Relaxed surfaces of Nb2C (P-3m1)

Miller indices refer to the conventional cell with roughly a = 3.1 Å, c = 5.0 Å. A slab's termination, or an adsorbate's site, needn't be the most stable one. Unless it was free, the lattice is the bulk crystal's, which may come from another functional.

A (0001) slab (3 C and 6 Nb atoms), relaxed in r2SCAN+rVV10:
9
Lattice="3.127 0 0 -1.5635 2.708 0 0 0 27.2212" pbc="T T F"
Nb 1.563 0.903 7.421
C 0 0 8.627
Nb 0 1.805 9.868
Nb 1.563 0.903 12.369
C 0 0 13.611
Nb 0 1.805 14.852
Nb 1.563 0.903 17.354
C 0 0 18.594
Nb 0 1.805 19.8

A (01-11) slab (7 C and 14 Nb atoms), relaxed in r2SCAN+rVV10:
21
Lattice="3.127 0 0 -1.5635 5.6626 0 0 0 29.442" pbc="T T F"
Nb 0 4.122 7.523
C 1.563 5.594 7.497
Nb 1.563 1.407 7.815
Nb 1.563 5.41 9.796
C 1.563 1.28 9.968
Nb 0 2.811 10.153
Nb 1.563 1.064 12.141
C 0 2.59 12.34
Nb 1.563 4.115 12.539
Nb 0 2.358 14.523
C 1.563 3.885 14.721
Nb 0 5.412 14.919
Nb 1.563 3.655 16.903
C 0 5.18 17.102
Nb 0 1.044 17.301
Nb 0 4.96 19.289
C 0 0.827 19.474
Nb 1.563 2.361 19.646
Nb 0 0.701 21.627
C 1.563 2.177 21.945
Nb 0 3.648 21.919

A (01-12) slab (9 C and 18 Nb atoms), relaxed in r2SCAN+rVV10:
27
Lattice="3.127 0 0 0 7.3529 0 0 0 30.0493" pbc="T T F"
Nb 1.563 1.436 7.529
C 0 7.312 7.683
Nb 1.563 5.872 8.126
Nb 0 3.489 9.221
C 1.563 1.985 9.568
Nb 0 0.497 9.895
Nb 1.563 5.498 11.037
C 0 3.992 11.353
Nb 1.563 2.492 11.669
Nb 0 0.134 12.89
C 1.563 5.98 13.193
Nb 0 4.474 13.499
Nb 1.563 2.137 14.715
C 0 0.626 15.025
Nb 1.563 6.468 15.335
Nb 0 4.131 16.551
C 1.563 2.625 16.856
Nb 0 1.118 17.159
Nb 1.563 6.113 18.381
C 0 4.613 18.697
Nb 1.563 3.107 19.012
Nb 0 0.755 20.154
C 1.563 6.62 20.481
Nb 0 5.115 20.828
Nb 1.563 2.733 21.923
C 0 1.293 22.366
Nb 1.563 7.169 22.52
